Relaxed structures: Fm-3m YB12(110) on Pmmn Cu3Sn(100)

2 cells of YB12(110) on 3 of Cu3Sn(100), with [1-10] along [010]; the film is strained by +3.1% and −4.7% in the plane and +1.1% along its normal. The learned potential PET-MAD placed the film on the substrate, for up to three pairs of terminations. DFT then relaxed up to 6 Å on each side of the interface, with the rest of the substrate held and the rest of the film rigid, and the same atoms of each slab alone.

The interface (96 B, 54 Cu, 18 Sn and 8 Y atoms), relaxed in r2SCAN+rVV10:
176
Lattice="0 5.4595 0 -14.2699 0 0 0 0 35.84" pbc="T T F"
Sn -10.278 2.734 6.653
Sn -5.522 2.734 6.653
Sn -0.765 2.734 6.653
Cu -10.449 0.003 6.991
Cu -5.692 0.003 6.991
Cu -0.935 0.003 6.991
Cu -12.642 1.413 6.989
Cu -7.885 1.413 6.989
Cu -3.128 1.413 6.989
Cu -12.643 4.05 6.99
Cu -7.886 4.05 6.99
Cu -3.13 4.05 6.99
Cu -11.117 1.422 9.044
Cu -6.36 1.422 9.044
Cu -1.604 1.422 9.044
Cu -11.115 4.039 9.043
Cu -6.358 4.039 9.043
Cu -1.602 4.039 9.043
Sn -13.49 0.002 9.054
Sn -8.734 0.002 9.054
Sn -3.977 0.002 9.054
Cu -13.402 2.732 9.06
Cu -8.645 2.732 9.06
Cu -3.889 2.732 9.06
Cu -10.472 0 11.16
Cu -5.715 0 11.16
Cu -0.958 0 11.16
Cu -12.63 1.387 11.176
Cu -7.873 1.387 11.176
Cu -3.116 1.387 11.176
Sn -10.263 2.73 11.216
Sn -5.506 2.73 11.216
Sn -0.75 2.73 11.216
Cu -12.631 4.073 11.175
Cu -7.875 4.073 11.175
Cu -3.118 4.073 11.175
Sn -8.759 0.058 13.286
Cu -1.642 1.306 13.317
Cu -11.141 1.352 13.331
Cu -6.392 1.391 13.305
Cu -13.306 2.713 13.314
Cu -3.778 2.717 13.313
Cu -8.6 2.793 13.323
Cu -11.135 4.111 13.323
Cu -1.63 4.092 13.315
Cu -6.417 4.158 13.311
Sn -13.516 5.437 13.296
Sn -4.008 5.458 13.328
Cu -12.606 1.353 15.443
Cu -7.785 1.622 15.394
Sn -0.694 2.619 15.426
Sn -5.489 2.828 15.438
Cu -3.077 4.028 15.44
Cu -12.622 4.066 15.445
Cu -7.903 4.185 15.443
Cu -10.484 5.437 15.426
Cu -5.764 0.078 15.473
Cu -3.091 1.406 15.498
Sn -10.287 2.723 15.527
Cu -0.951 5.369 15.454
Sn -8.699 0.327 17.358
Cu -1.64 3.753 17.521
Sn -13.51 5.412 17.539
Sn -3.978 5.43 17.518
Cu -13.299 2.764 17.599
Cu -8.681 2.985 17.646
Cu -1.627 1.223 17.717
Cu -6.26 1.48 17.719
Cu -4.014 2.781 17.665
Cu -11.21 1.344 17.764
Cu -11.06 4.102 17.803
Cu -6.422 4.17 17.785
B -10.106 0.046 19.361
B -7.399 0.067 19.407
B -2.701 0.284 19.441
B -0.528 0.289 19.425
B -12.297 2.437 19.431
B -5.19 2.444 19.417
B -2.531 3.873 19.429
B -0.697 3.863 19.427
B -9.657 3.759 19.452
B -7.826 3.777 19.455
B -11.208 1.13 20.103
B -6.287 1.145 20.108
B -13.511 1.174 20.221
B -3.974 1.181 20.224
B -13.713 2.944 20.196
B -3.779 2.949 20.198
B -10.906 2.893 20.311
B -6.577 2.907 20.304
B -8.756 4.953 20.342
B -1.609 4.888 20.431
B -12.318 3.802 20.832
B -5.17 3.81 20.829
B -12.33 0.105 20.928
B -5.16 0.114 20.923
Y -8.742 1.977 21.21
Y -1.609 2.002 21.22
B -11.273 1.064 22.043
B -6.209 1.065 22.049
B -13.496 2.938 21.997
B -3.994 2.943 21.995
B -6.341 2.969 22.049
B -13.337 1.037 22.085
B -4.156 1.04 22.087
B -11.146 2.966 22.055
B -8.748 4.873 22.054
B -1.607 4.871 22.106
B -10.042 0.211 22.937
B -7.445 0.21 22.936
B -2.813 3.828 22.914
B -0.405 3.827 22.914
B -9.948 3.854 22.92
B -7.542 3.854 22.915
B -2.922 0.186 22.962
B -0.296 0.186 22.964
B -12.312 2.106 22.988
B -5.177 2.111 22.989
B -8.743 1.123 23.793
B -1.609 1.107 23.79
B -8.744 2.903 23.824
B -1.61 2.89 23.831
Y -12.308 4.739 23.902
Y -5.18 4.741 23.904
B -9.98 0.214 24.733
B -7.508 0.215 24.734
B -2.845 0.214 24.733
B -0.373 0.215 24.734
B -12.312 2.027 24.689
B -5.177 2.027 24.689
B -9.985 3.848 24.731
B -7.504 3.848 24.728
B -2.85 3.848 24.731
B -0.369 3.848 24.728
B -13.461 1.093 25.625
B -11.162 1.094 25.625
B -6.325 1.093 25.625
B -4.027 1.094 25.625
B -13.452 2.973 25.622
B -11.17 2.972 25.623
B -6.317 2.973 25.622
B -4.035 2.972 25.623
B -8.745 4.755 25.583
B -1.61 4.755 25.583
Y -8.743 2.031 26.446
Y -1.608 2.031 26.446
B -12.309 0.196 26.661
B -5.174 0.196 26.661
B -12.312 3.874 26.664
B -5.176 3.874 26.664
B -8.744 4.751 27.223
B -1.609 4.751 27.223
B -13.619 1.124 27.486
B -11.001 1.125 27.485
B -6.485 1.124 27.486
B -3.866 1.125 27.485
B -13.61 2.934 27.488
B -11.011 2.934 27.488
B -6.475 2.934 27.488
B -3.876 2.934 27.488
B -12.311 2.013 28.224
B -5.176 2.013 28.224
B -9.733 0.206 28.319
B -7.751 0.206 28.319
B -2.598 0.206 28.319
B -0.616 0.206 28.319
B -9.74 3.846 28.323
B -7.745 3.848 28.323
B -2.605 3.846 28.323
B -0.61 3.848 28.323
Y -12.313 4.763 29.01
Y -5.178 4.763 29.01
B -8.742 1.227 29.281
B -1.607 1.227 29.281
B -8.741 2.829 29.281
B -1.606 2.829 29.281

The strained slab of Fm-3m YB12(110) alone (96 B and 8 Y atoms), relaxed in r2SCAN+rVV10:
104
Lattice="0 5.4595 0 -14.2699 0 0 0 0 23.04" pbc="T T F"
B -9.582 3.935 6.598
B -7.883 3.934 6.598
B -2.447 3.935 6.598
B -0.748 3.934 6.598
B -10.115 0.049 6.714
B -7.349 0.049 6.714
B -2.98 0.049 6.714
B -0.213 0.049 6.714
B -12.299 2.505 6.833
B -5.165 2.505 6.833
B -13.384 1.173 7.211
B -11.215 1.173 7.211
B -6.249 1.173 7.211
B -4.08 1.173 7.211
B -13.753 3.02 7.329
B -10.846 3.02 7.33
B -6.618 3.02 7.329
B -3.711 3.02 7.33
B -8.732 5.105 7.593
B -1.597 5.105 7.593
B -12.3 3.846 7.979
B -5.165 3.846 7.978
B -12.299 0.121 8.074
B -5.165 0.12 8.074
Y -8.732 2.018 8.265
Y -1.597 2.018 8.265
B -13.559 2.958 9.118
B -11.04 2.959 9.119
B -6.424 2.958 9.118
B -3.905 2.959 9.119
B -13.301 1.077 9.203
B -11.297 1.077 9.202
B -6.166 1.077 9.203
B -4.162 1.077 9.202
B -8.732 5.046 9.272
B -1.597 5.046 9.272
B -9.864 3.87 10.025
B -7.601 3.87 10.024
B -2.729 3.87 10.025
B -0.466 3.87 10.024
B -10.085 0.228 10.107
B -7.379 0.228 10.108
B -2.95 0.228 10.107
B -0.244 0.228 10.108
B -12.3 2.209 10.063
B -5.165 2.209 10.063
B -8.732 1.115 10.866
B -1.597 1.115 10.866
B -8.732 2.906 10.956
B -1.597 2.906 10.956
Y -12.299 4.754 11.02
Y -5.164 4.754 11.02
B -12.3 2.061 11.814
B -5.165 2.061 11.814
B -9.968 0.247 11.857
B -7.496 0.248 11.859
B -2.833 0.247 11.857
B -0.361 0.248 11.859
B -9.972 3.881 11.856
B -7.492 3.882 11.853
B -2.837 3.881 11.856
B -0.357 3.882 11.853
B -13.448 1.127 12.75
B -11.149 1.127 12.749
B -6.313 1.127 12.75
B -4.014 1.127 12.749
B -13.44 3.006 12.747
B -11.158 3.006 12.748
B -6.305 3.006 12.747
B -4.023 3.006 12.748
B -8.733 4.789 12.708
B -1.598 4.789 12.708
Y -8.731 2.064 13.571
Y -1.596 2.064 13.571
B -12.297 0.23 13.786
B -5.162 0.23 13.786
B -12.299 3.907 13.789
B -5.164 3.907 13.789
B -8.732 4.785 14.348
B -1.597 4.785 14.348
B -13.607 1.157 14.611
B -10.988 1.158 14.61
B -6.472 1.157 14.611
B -3.853 1.158 14.61
B -13.598 2.967 14.612
B -10.999 2.967 14.613
B -6.463 2.967 14.612
B -3.864 2.967 14.613
B -12.299 2.046 15.348
B -5.164 2.046 15.348
B -9.72 0.24 15.443
B -7.739 0.24 15.444
B -2.585 0.24 15.443
B -0.604 0.24 15.444
B -9.728 3.88 15.447
B -7.733 3.881 15.447
B -2.593 3.88 15.447
B -0.598 3.881 15.447
Y -12.301 4.796 16.135
Y -5.166 4.796 16.135
B -8.73 1.26 16.405
B -1.595 1.26 16.405
B -8.728 2.862 16.405
B -1.593 2.862 16.405

The interface (96 B, 54 Cu, 18 Sn and 8 Y atoms), relaxed in r2SCAN+rVV10:
176
Lattice="0 5.4595 0 -14.2699 0 0 0 0 35.84" pbc="T T F"
Sn -10.278 2.734 6.652
Sn -5.522 2.734 6.652
Sn -0.765 2.734 6.652
Cu -10.449 0.003 6.989
Cu -5.692 0.003 6.989
Cu -0.935 0.003 6.989
Cu -12.642 1.413 6.987
Cu -7.885 1.413 6.987
Cu -3.128 1.413 6.987
Cu -12.643 4.05 6.988
Cu -7.886 4.05 6.988
Cu -3.13 4.05 6.988
Cu -11.117 1.422 9.042
Cu -6.36 1.422 9.042
Cu -1.604 1.422 9.042
Cu -11.115 4.039 9.041
Cu -6.358 4.039 9.041
Cu -1.602 4.039 9.041
Sn -13.49 0.002 9.052
Sn -8.734 0.002 9.052
Sn -3.977 0.002 9.052
Cu -13.402 2.732 9.058
Cu -8.645 2.732 9.058
Cu -3.889 2.732 9.058
Cu -10.472 0 11.158
Cu -5.715 0 11.158
Cu -0.958 0 11.158
Cu -12.63 1.387 11.174
Cu -7.873 1.387 11.174
Cu -3.116 1.387 11.174
Sn -10.263 2.73 11.214
Sn -5.506 2.73 11.214
Sn -0.75 2.73 11.214
Cu -12.631 4.073 11.174
Cu -7.875 4.073 11.174
Cu -3.118 4.073 11.174
Sn -13.568 0.034 13.234
Sn -4.033 0.043 13.267
Cu -11.235 1.281 13.281
Cu -1.646 1.417 13.327
Cu -13.409 2.696 13.334
Cu -8.426 2.711 13.305
Cu -11.205 4.077 13.261
Cu -1.645 4.129 13.325
Sn -8.736 5.411 13.294
Cu -6.327 1.383 13.405
Cu -3.855 2.748 13.387
Cu -6.326 4.106 13.432
Sn -10.161 2.57 15.246
Cu -12.768 4.114 15.251
Cu -10.57 5.36 15.326
Cu -0.817 0.106 15.402
Cu -3.075 1.328 15.414
Cu -3.117 4.327 15.353
Cu -7.887 1.229 15.467
Cu -5.602 0.031 15.591
Cu -12.658 1.469 15.587
Sn -0.824 2.865 15.649
Cu -7.798 4.039 15.584
Sn -5.515 2.758 15.743
Cu -11.352 3.585 17.124
Cu -3.287 2.938 17.197
Cu -6.655 1.168 17.62
Cu -1.503 1.224 17.596
Sn -13.374 5.229 17.572
Sn -9.144 5.207 17.555
Cu -9.04 2.483 17.765
Sn -4.06 0.528 17.904
Cu -13.431 2.506 17.986
Cu -11.252 1.201 18.251
Cu -6.914 3.746 18.364
Cu -1.404 3.772 18.473
B -7.605 0.155 19.331
B -0.635 0.167 19.329
B -7.677 1.844 19.308
B -0.608 1.852 19.377
Y -4.17 3.579 19.735
Y -11.218 3.757 19.759
B -4.122 0.915 20.408
B -11.251 1.01 20.396
B -13.805 2.792 20.446
B -8.691 2.772 20.445
B -6.696 2.78 20.481
B -1.565 2.799 20.526
B -6.695 4.628 20.463
B -1.559 4.643 20.487
B -13.836 4.683 20.519
B -8.669 4.671 20.514
B -5.406 0.047 21.282
B -12.532 0.107 21.287
B -9.972 0.105 21.294
B -2.845 0.051 21.291
B -5.402 1.845 21.271
B -12.543 1.889 21.299
B -9.963 1.883 21.293
B -2.857 1.855 21.281
B -7.689 3.706 21.528
B -0.549 3.723 21.541
B -11.254 2.829 22.128
B -4.129 2.801 22.141
B -4.127 4.543 22.109
B -11.254 4.589 22.115
Y -7.694 0.965 22.246
Y -0.551 0.972 22.245
B -5.236 0.008 23.141
B -3.016 0.008 23.142
B -12.436 1.912 23.133
B -10.074 1.912 23.133
B -5.313 1.89 23.125
B -2.941 1.891 23.126
B -12.364 0.037 23.154
B -10.145 0.038 23.156
B -7.696 3.739 23.181
B -0.545 3.744 23.19
B -6.496 2.749 24.022
B -13.62 2.764 24.03
B -8.892 2.763 24.029
B -1.753 2.751 24.024
B -13.546 4.611 24.025
B -8.963 4.61 24.021
B -6.421 4.595 24.017
B -1.827 4.597 24.017
B -11.256 1.038 24.081
B -4.126 1.016 24.068
B -7.687 0.053 24.932
B -0.552 0.053 24.932
B -7.691 1.771 24.929
B -0.556 1.771 24.929
Y -11.258 3.642 24.937
Y -4.123 3.642 24.937
B -11.259 1.063 25.808
B -4.125 1.063 25.808
B -13.503 4.572 25.784
B -9.011 4.572 25.78
B -6.368 4.572 25.784
B -1.876 4.572 25.78
B -13.689 2.749 25.851
B -8.826 2.748 25.856
B -6.554 2.749 25.851
B -1.691 2.748 25.856
B -7.691 3.884 26.634
B -0.556 3.884 26.634
B -12.257 5.42 26.663
B -10.256 5.423 26.654
B -5.122 5.42 26.663
B -3.121 5.423 26.654
B -12.512 1.844 26.753
B -10.001 1.841 26.756
B -5.377 1.844 26.753
B -2.866 1.841 26.756
Y -7.691 0.896 27.536
Y -0.556 0.896 27.536
B -11.25 4.421 27.803
B -4.115 4.421 27.803
B -11.258 2.692 27.864
B -4.123 2.692 27.864
B -7.696 3.984 28.337
B -0.561 3.984 28.337
B -12.7 1.882 28.554
B -9.816 1.884 28.56
B -5.565 1.882 28.554
B -2.681 1.884 28.56
B -12.216 0.054 28.79
B -10.308 0.055 28.804
B -5.081 0.054 28.79
B -3.173 0.055 28.804
B -13.326 4.336 29.102
B -9.205 4.328 29.095
B -6.191 4.336 29.102
B -2.07 4.328 29.095
B -11.26 1.435 29.174
B -4.125 1.435 29.174
B -13.981 2.792 29.255
B -8.532 2.788 29.257
B -6.846 2.792 29.255
B -1.397 2.788 29.257

The strained slab of Fm-3m YB12(110) alone (96 B and 8 Y atoms), relaxed in r2SCAN+rVV10:
104
Lattice="0 5.4595 0 -14.2699 0 0 0 0 23.04" pbc="T T F"
B -7.696 0.179 6.618
B -0.561 0.178 6.618
B -7.695 1.763 6.64
B -0.56 1.762 6.64
Y -11.264 3.668 6.822
Y -4.129 3.668 6.822
B -11.263 1.176 7.645
B -4.128 1.177 7.645
B -13.868 2.808 7.616
B -8.659 2.809 7.617
B -6.733 2.809 7.616
B -1.523 2.808 7.616
B -13.78 4.631 7.561
B -8.747 4.631 7.56
B -6.644 4.631 7.561
B -1.612 4.631 7.561
B -12.501 0.082 8.392
B -10.026 0.081 8.392
B -5.366 0.082 8.392
B -2.891 0.082 8.391
B -12.618 1.868 8.451
B -9.909 1.868 8.451
B -5.483 1.868 8.451
B -2.774 1.868 8.452
B -7.696 3.771 8.678
B -0.561 3.77 8.678
B -11.264 2.756 9.195
B -4.129 2.756 9.195
B -11.263 4.549 9.202
B -4.128 4.549 9.201
Y -7.696 0.939 9.412
Y -0.561 0.939 9.412
B -12.343 0.008 10.289
B -10.183 0.009 10.288
B -5.208 0.008 10.289
B -3.048 0.009 10.288
B -12.461 1.901 10.275
B -10.067 1.902 10.275
B -5.326 1.901 10.275
B -2.932 1.902 10.275
B -7.696 3.782 10.328
B -0.561 3.781 10.328
B -11.264 1.045 11.218
B -4.129 1.045 11.218
B -13.638 2.763 11.173
B -8.89 2.764 11.175
B -6.503 2.763 11.173
B -1.756 2.763 11.175
B -13.534 4.601 11.174
B -8.991 4.602 11.173
B -6.399 4.601 11.174
B -1.856 4.602 11.173
B -7.693 0.045 12.082
B -0.558 0.045 12.082
B -7.697 1.764 12.079
B -0.562 1.764 12.079
Y -11.264 3.635 12.087
Y -4.129 3.635 12.087
B -13.509 4.565 12.933
B -9.017 4.565 12.93
B -6.374 4.565 12.933
B -1.882 4.565 12.93
B -11.265 1.056 12.958
B -4.13 1.056 12.958
B -13.695 2.742 13.001
B -8.832 2.741 13.005
B -6.56 2.742 13.001
B -1.697 2.741 13.005
B -7.697 3.877 13.784
B -0.562 3.877 13.784
B -12.263 5.412 13.813
B -10.262 5.415 13.804
B -5.128 5.412 13.813
B -3.127 5.415 13.804
B -12.518 1.836 13.903
B -10.007 1.833 13.906
B -5.383 1.836 13.903
B -2.872 1.833 13.906
Y -7.697 0.888 14.686
Y -0.562 0.888 14.686
B -11.264 2.685 15.014
B -4.129 2.685 15.014
B -11.256 4.413 14.952
B -4.121 4.413 14.952
B -7.702 3.976 15.487
B -0.567 3.976 15.487
B -12.706 1.875 15.703
B -9.821 1.877 15.71
B -5.571 1.875 15.703
B -2.687 1.877 15.71
B -12.222 0.047 15.94
B -5.087 0.047 15.94
B -10.313 0.047 15.954
B -3.179 0.047 15.954
B -9.211 4.32 16.245
B -2.076 4.32 16.245
B -11.266 1.428 16.324
B -4.131 1.428 16.324
B -13.332 4.329 16.252
B -6.197 4.329 16.252
B -13.987 2.785 16.405
B -8.538 2.781 16.407
B -6.852 2.785 16.405
B -1.403 2.781 16.407

The interface (96 B, 54 Cu, 18 Sn and 8 Y atoms), relaxed in r2SCAN+rVV10:
176
Lattice="0 5.4595 0 -14.2699 0 0 0 0 38.4" pbc="T T F"
Sn -10.278 2.734 7.61
Sn -5.522 2.734 7.61
Sn -0.765 2.734 7.61
Cu -10.449 0.003 7.948
Cu -5.692 0.003 7.948
Cu -0.935 0.003 7.948
Cu -12.642 1.413 7.946
Cu -7.885 1.413 7.946
Cu -3.128 1.413 7.946
Cu -12.643 4.05 7.947
Cu -7.886 4.05 7.947
Cu -3.13 4.05 7.947
Sn -13.49 0.002 10.011
Sn -8.734 0.002 10.011
Sn -3.977 0.002 10.011
Cu -11.117 1.422 10.001
Cu -6.36 1.422 10.001
Cu -1.604 1.422 10.001
Cu -13.402 2.732 10.017
Cu -8.645 2.732 10.017
Cu -3.889 2.732 10.017
Cu -11.115 4.039 10
Cu -6.358 4.039 10
Cu -1.602 4.039 10
Cu -10.472 0 12.117
Cu -5.715 0 12.117
Cu -0.958 0 12.117
Cu -12.63 1.387 12.133
Cu -7.873 1.387 12.133
Cu -3.116 1.387 12.133
Cu -12.631 4.073 12.132
Cu -7.875 4.073 12.132
Cu -3.118 4.073 12.132
Sn -10.263 2.73 12.172
Sn -5.506 2.73 12.172
Sn -0.75 2.73 12.172
Sn -3.938 0.017 14.195
Cu -6.335 1.352 14.233
Cu -11.213 4.123 14.203
Sn -8.813 0.056 14.261
Cu -1.615 1.327 14.314
Cu -11.241 1.365 14.251
Cu -3.829 2.725 14.348
Cu -8.561 2.798 14.257
Cu -6.29 4.086 14.272
Cu -1.611 4.068 14.341
Cu -13.419 2.709 14.398
Sn -13.517 5.413 14.374
Cu -7.726 1.497 16.215
Cu -7.69 4.216 16.248
Cu -10.874 0.013 16.342
Cu -5.518 0.045 16.268
Sn -10.488 2.816 16.311
Cu -3.169 4.149 16.38
Cu -3.22 1.296 16.525
Cu -0.844 5.365 16.543
Cu -12.846 1.407 16.608
Sn -0.931 2.615 16.555
Sn -5.516 2.743 16.752
Cu -12.909 4.034 17.043
Cu -8.521 2.914 18.075
Sn -8.691 0.239 18.183
Cu -1.932 0.736 18.611
Sn -4.338 4.987 18.646
Cu -10.946 1.681 18.66
Cu -0.561 3.865 18.748
Cu -10.91 4.415 18.657
Cu -4.136 2.156 19.035
Sn -13.194 0.45 19.15
Cu -6.338 3.289 19.393
B -2.077 2.537 19.721
B -9.115 3.995 19.817
B -2.22 4.267 19.848
B -9.202 2.262 19.884
Cu -12.515 3.146 19.869
Cu -5.986 0.57 20.303
B -0.895 1.542 20.452
B -7.975 5.039 20.538
B -0.937 5.227 20.489
B -7.997 1.325 20.62
B -10.415 3.196 20.597
B -3.21 3.264 20.707
B -13.841 4.249 21.129
B -13.884 2.416 21.199
B -6.726 2.352 21.241
B -6.705 4.152 21.284
Y -10.499 0.496 21.418
Y -3.275 0.605 21.492
B -0.675 1.54 22.349
B -10.464 3.236 22.328
B -0.687 5.03 22.333
B -7.827 1.545 22.443
B -5.809 1.496 22.45
B -12.979 1.556 22.421
B -3.319 3.268 22.376
B -5.768 5.044 22.422
B -12.948 5.065 22.391
B -7.93 5.093 22.36
B -9.122 2.415 23.236
B -1.976 2.387 23.216
B -11.697 4.196 23.234
B -9.18 4.212 23.196
B -1.984 4.184 23.21
B -11.726 2.399 23.257
B -4.567 2.381 23.278
B -4.54 4.194 23.267
B -13.979 0.544 23.381
B -6.855 0.527 23.405
B -10.416 1.457 24.038
B -3.258 1.447 24.059
B -3.251 5.136 24.063
B -10.423 5.153 24.055
Y -13.97 3.296 24.237
Y -6.835 3.297 24.191
B -13.98 0.553 25.05
B -2.06 2.358 25.049
B -9.211 4.216 25.031
B -2.057 4.215 25.046
B -6.843 0.545 25.057
B -11.604 2.367 25.058
B -9.21 2.358 25.052
B -4.465 2.363 25.063
B -11.602 4.218 25.051
B -4.459 4.217 25.061
B -12.818 1.496 25.942
B -5.683 1.496 25.942
B -7.994 1.491 25.954
B -0.859 1.491 25.954
B -10.403 3.288 25.958
B -3.268 3.288 25.958
B -12.814 5.077 25.952
B -7.992 5.075 25.952
B -5.679 5.077 25.952
B -0.857 5.075 25.952
Y -10.399 0.553 26.813
Y -3.264 0.553 26.813
B -13.978 2.405 26.99
B -6.843 2.405 26.99
B -13.979 4.151 26.979
B -6.844 4.151 26.979
B -10.391 3.297 27.599
B -3.256 3.297 27.599
B -12.683 1.444 27.741
B -5.548 1.444 27.741
B -8.14 1.456 27.774
B -1.005 1.456 27.774
B -12.706 5.108 27.766
B -8.122 5.116 27.773
B -5.571 5.108 27.766
B -0.987 5.116 27.773
B -13.988 0.586 28.625
B -6.853 0.586 28.625
B -11.421 2.335 28.562
B -4.287 2.335 28.562
B -9.377 2.36 28.61
B -2.241 2.36 28.61
B -11.449 4.207 28.601
B -9.364 4.221 28.62
B -4.314 4.207 28.601
B -2.229 4.221 28.62
Y -13.999 3.305 29.539
Y -6.864 3.305 29.539
B -10.325 1.4 29.745
B -3.191 1.4 29.745
B -10.292 5.166 29.744
B -3.157 5.166 29.744
B -13.812 0.548 30.294
B -6.677 0.548 30.294
B -11.443 2.519 30.463
B -4.308 2.519 30.463
B -11.452 4.146 30.54
B -4.317 4.146 30.54
B -12.527 1.386 30.776
B -5.392 1.386 30.776
B -12.652 5.17 30.913
B -5.517 5.17 30.913

The strained slab of Fm-3m YB12(110) alone (96 B and 8 Y atoms), relaxed in r2SCAN+rVV10:
104
Lattice="0 5.4595 0 -14.2699 0 0 0 0 24" pbc="T T F"
B -9.371 2.373 6.661
B -2.238 2.376 6.664
B -7.996 3.256 7.005
B -0.86 3.255 7.005
B -8.197 1.28 7.11
B -1.062 1.282 7.11
B -8.221 5.017 7.144
B -1.086 5.017 7.144
B -9.624 3.822 7.172
B -2.484 3.825 7.176
B -14.008 4.144 7.815
B -6.874 4.143 7.815
B -14.005 2.29 7.886
B -6.868 2.289 7.881
Y -10.551 0.563 8.067
Y -3.417 0.564 8.066
B -12.847 1.516 8.838
B -5.713 1.517 8.842
B -10.337 3.505 8.867
B -3.201 3.506 8.867
B -13.002 5.067 8.899
B -5.87 5.067 8.897
B -8.111 1.419 8.951
B -0.982 1.417 8.951
B -7.882 5.069 9.039
B -0.747 5.068 9.038
B -11.581 2.388 9.69
B -4.445 2.39 9.691
B -9.288 2.363 9.766
B -2.155 2.361 9.765
B -11.73 4.207 9.759
B -4.596 4.208 9.758
B -13.98 0.645 9.9
B -6.845 0.643 9.901
B -9.092 4.185 9.891
B -1.957 4.185 9.894
B -10.437 5.115 10.634
B -3.303 5.115 10.635
B -10.449 1.419 10.682
B -3.315 1.419 10.683
Y -13.983 3.257 10.714
Y -6.849 3.262 10.721
B -13.994 0.606 11.578
B -6.859 0.605 11.579
B -11.636 2.393 11.581
B -9.226 2.389 11.593
B -4.502 2.392 11.581
B -2.091 2.39 11.592
B -11.654 4.22 11.589
B -9.208 4.229 11.629
B -4.519 4.219 11.589
B -2.074 4.229 11.629
B -12.843 1.529 12.481
B -8.018 1.524 12.493
B -5.708 1.529 12.481
B -0.883 1.524 12.493
B -10.427 3.321 12.497
B -3.292 3.321 12.497
B -12.839 5.11 12.491
B -8.016 5.108 12.492
B -5.704 5.11 12.491
B -0.881 5.108 12.492
Y -10.424 0.586 13.352
Y -3.289 0.586 13.352
B -14.003 2.438 13.529
B -6.868 2.438 13.529
B -14.003 4.184 13.518
B -6.868 4.184 13.518
B -10.415 3.33 14.139
B -3.281 3.33 14.139
B -12.707 1.477 14.28
B -8.164 1.489 14.313
B -5.572 1.477 14.28
B -1.03 1.489 14.313
B -12.731 5.141 14.305
B -8.146 5.149 14.312
B -5.596 5.141 14.305
B -1.011 5.149 14.312
B -11.446 2.368 15.101
B -9.401 2.392 15.149
B -4.311 2.368 15.101
B -2.266 2.392 15.149
B -11.473 4.24 15.141
B -4.338 4.24 15.141
B -14.013 0.619 15.164
B -6.878 0.619 15.164
B -9.388 4.254 15.16
B -2.253 4.254 15.16
Y -14.023 3.338 16.079
Y -6.888 3.338 16.079
B -10.35 1.433 16.285
B -3.215 1.433 16.285
B -10.317 5.199 16.284
B -3.182 5.199 16.284
B -13.836 0.581 16.834
B -6.702 0.581 16.834
B -11.467 2.552 17.002
B -4.332 2.552 17.002
B -11.476 4.179 17.079
B -4.342 4.179 17.079
B -12.551 1.418 17.315
B -5.416 1.418 17.315
B -12.676 5.203 17.453
B -5.541 5.203 17.453
